Relaxed surfaces of La2SnO5 (Pnma)

Miller indices refer to the conventional cell with roughly a = 11.2 Å, b = 4.0 Å, c = 11.6 Å. A slab's termination, or an adsorbate's site, needn't be the most stable one. Unless it was free, the lattice is the bulk crystal's, which may come from another functional.

A (011) slab (24 La, 60 O and 12 Sn atoms), relaxed in r2SCAN:
96
Lattice="11.1857 0 0 0 12.449 0 0 0 29.1543" pbc="T T F"
O 8.141 0.35 7.803
O 8.638 6.575 7.803
Sn 9.034 1.846 8.582
Sn 7.745 8.07 8.582
O 10.799 2.635 8.791
O 5.98 8.859 8.791
O 7.957 3.439 9.029
O 8.821 9.664 9.029
La 9.49 5.264 9.593
La 7.288 11.488 9.593
O 8.65 1.037 10.421
O 8.129 7.262 10.421
O 5.754 0.693 10.504
O 11.025 6.917 10.504
La 0.934 2.414 10.739
La 4.659 8.639 10.739
La 6.748 2.717 10.966
La 10.031 8.942 10.966
O 2.608 4.008 11.311
O 2.985 10.232 11.311
O 10.932 4.142 11.462
O 5.847 10.367 11.462
O 8.052 4.829 11.636
O 8.727 11.053 11.636
La 1.335 5.983 12.031
La 4.258 12.208 12.031
Sn 9.129 0.427 12.312
Sn 7.65 6.651 12.312
O 10.976 1.049 12.406
O 2.566 1.527 12.442
O 5.803 7.273 12.406
O 3.027 7.751 12.442
O 8.13 2.101 12.811
O 8.648 8.325 12.811
O 5.322 2.722 12.955
Sn 3.442 3.272 13.028
O 0.271 8.947 12.955
Sn 2.151 9.496 13.028
La 9.634 3.964 13.463
La 7.144 10.188 13.463
O 3.118 5.099 13.795
O 2.475 11.323 13.795
O 0.089 5.768 14.036
O 5.504 11.992 14.036
O 8.297 6.027 14.191
O 8.481 12.252 14.191
La 1.143 0.818 14.404
La 4.449 7.043 14.404
La 6.736 1.603 14.75
La 10.042 7.828 14.75
O 2.889 2.619 14.964
O 2.704 8.843 14.964
O 11.097 2.879 15.118
O 5.681 9.103 15.118
O 8.068 3.547 15.359
O 8.711 9.772 15.359
La 1.551 4.682 15.691
La 4.042 10.907 15.691
Sn 7.744 5.375 16.126
Sn 9.035 11.599 16.126
O 5.864 5.924 16.2
O 10.915 12.148 16.2
O 2.538 0.321 16.343
O 3.055 6.546 16.343
O 8.158 0.895 16.712
O 5.383 1.373 16.748
O 8.62 7.119 16.712
O 0.21 7.598 16.748
Sn 3.536 1.995 16.842
Sn 2.057 8.22 16.842
La 9.851 2.663 17.123
La 6.928 8.888 17.123
O 3.134 3.817 17.519
O 2.459 10.042 17.519
O 0.254 4.504 17.692
O 5.339 10.728 17.692
O 8.578 4.638 17.844
O 8.201 10.863 17.844
La 4.438 5.929 18.188
La 1.155 12.154 18.188
La 6.527 0.007 18.416
La 10.252 6.232 18.416
O 3.057 1.385 18.733
O 0.161 1.729 18.65
O 2.536 7.609 18.733
O 5.432 7.953 18.65
La 1.695 3.382 19.561
La 3.898 9.607 19.561
O 3.228 5.207 20.125
O 2.364 11.431 20.125
O 0.387 6.011 20.364
O 5.206 12.236 20.364
Sn 3.441 0.576 20.572
Sn 2.152 6.801 20.572
O 2.548 2.071 21.352
O 3.045 8.296 21.352

A (112) slab (32 La, 80 O and 16 Sn atoms), relaxed in r2SCAN:
128
Lattice="11.8702 0 0 2.6588 13.9732 0 0 0 32.1546" pbc="T T F"
O 12.958 10.958 7.998
O 10.173 13.099 8.574
Sn 11.957 12.399 8.806
O 10.616 3.156 9.425
La 13.304 9.427 9.762
O 12.92 13.785 9.809
La 8.503 13.078 10.207
O 11.927 11.297 10.503
La 9.126 1.69 10.627
O 4.372 0.918 10.736
Sn 11.45 4.152 10.812
La 3.375 5.667 10.854
O 11.511 8.74 11.053
O 2.208 7.451 11.212
O 2.735 10.381 11.288
O 6.551 12.264 11.345
O 10.553 5.799 11.384
O 7.609 3.382 11.469
O 1.417 4.468 11.453
O 7.085 0.439 11.602
O 1.077 0.026 11.7
O 9.063 11.17 11.664
Sn 10.82 10.368 11.937
La 13.823 12.609 11.869
Sn 5.64 13.962 11.94
La 5.628 2.318 12.233
O 4.816 6.86 12.191
O 10.505 3.123 12.257
O 4.072 4.327 12.594
La 8.66 4.998 12.701
O 9.8 0.583 12.762
La 12.015 7.116 12.773
La 3.566 8.896 12.909
O 11.729 11.686 13.137
O 3.411 1.521 13.225
La 7.245 11.039 13.24
O 10.711 9.156 13.614
La 2.053 3.441 13.826
O 5.662 12.85 13.809
La 10.39 13.589 13.798
Sn 4.929 5.696 13.891
Sn 10.269 2.06 13.997
O 6.68 4.873 14.171
O 9.97 6.575 14.191
O 1.717 8.449 14.233
O 2.531 11.711 14.177
O 5.153 10.214 14.259
O 6.217 1.523 14.39
O 9.311 3.736 14.568
O 12.785 5.501 14.61
O 8.394 12.455 14.676
O 7.79 9.125 14.821
O 11.963 2.38 14.896
O 4.495 7.385 14.865
Sn 4.281 11.914 15.003
Sn 9.536 8.292 15.089
La 12.449 10.502 15.083
La 4.189 0.438 15.286
O 3.696 4.778 15.28
O 9.019 1.174 15.394
O 2.734 2.348 15.892
La 7.357 3.116 15.889
O 11.231 12.485 15.916
La 10.871 5.086 16.076
La 2.329 6.881 16.078
O 4.627 13.455 16.238
La 5.842 8.852 16.265
O 10.466 9.619 16.262
O 4.181 10.793 16.761
O 9.503 7.19 16.874
La 9.01 11.53 16.868
La 0.751 1.465 17.071
Sn 3.663 3.675 17.065
Sn 8.918 0.053 17.152
O 5.41 2.843 17.333
O 8.704 4.583 17.289
O 13.106 9.587 17.258
O 12.285 6.467 17.545
O 7.464 13.486 17.479
O 3.888 8.231 17.586
O 6.982 10.444 17.765
O 8.046 1.754 17.895
O 11.482 3.519 17.921
O 10.668 0.257 17.978
O 3.23 5.393 17.964
O 6.52 7.094 17.984
Sn 2.93 9.907 18.158
Sn 8.27 6.272 18.263
La 11.146 8.527 18.328
O 10.196 13.091 18.346
La 5.468 12.351 18.356
O 2.489 2.812 18.54
La 5.955 0.929 18.914
O 9.789 10.446 18.93
O 1.471 0.281 19.017
La 9.633 3.072 19.245
La 1.184 4.852 19.382
O 3.399 11.385 19.393
La 4.54 6.97 19.453
O 9.128 7.641 19.561
O 2.695 8.844 19.898
La 7.572 9.649 19.922
O 8.384 5.108 19.963
Sn 2.38 1.6 20.218
Sn 10.219 11.978 20.215
La 13.905 13.332 20.285
O 4.136 0.797 20.49
O 12.123 11.941 20.455
O 6.114 11.529 20.552
O 11.783 7.499 20.702
O 5.59 8.585 20.686
O 2.646 6.168 20.77
O 9.308 13.676 20.81
O 10.465 1.586 20.866
O 10.991 4.517 20.943
O 1.689 3.228 21.102
La 9.824 6.3 21.3
Sn 1.75 7.815 21.342
O 8.828 11.049 21.419
La 4.074 10.278 21.528
O 1.273 0.67 21.652
La 7.356 12.862 21.947
O 2.938 12.156 22.345
La 11.766 2.54 22.392
O 2.583 8.811 22.729
Sn 3.901 13.542 23.349
O 5.686 12.842 23.58
O 0.241 1.01 24.157
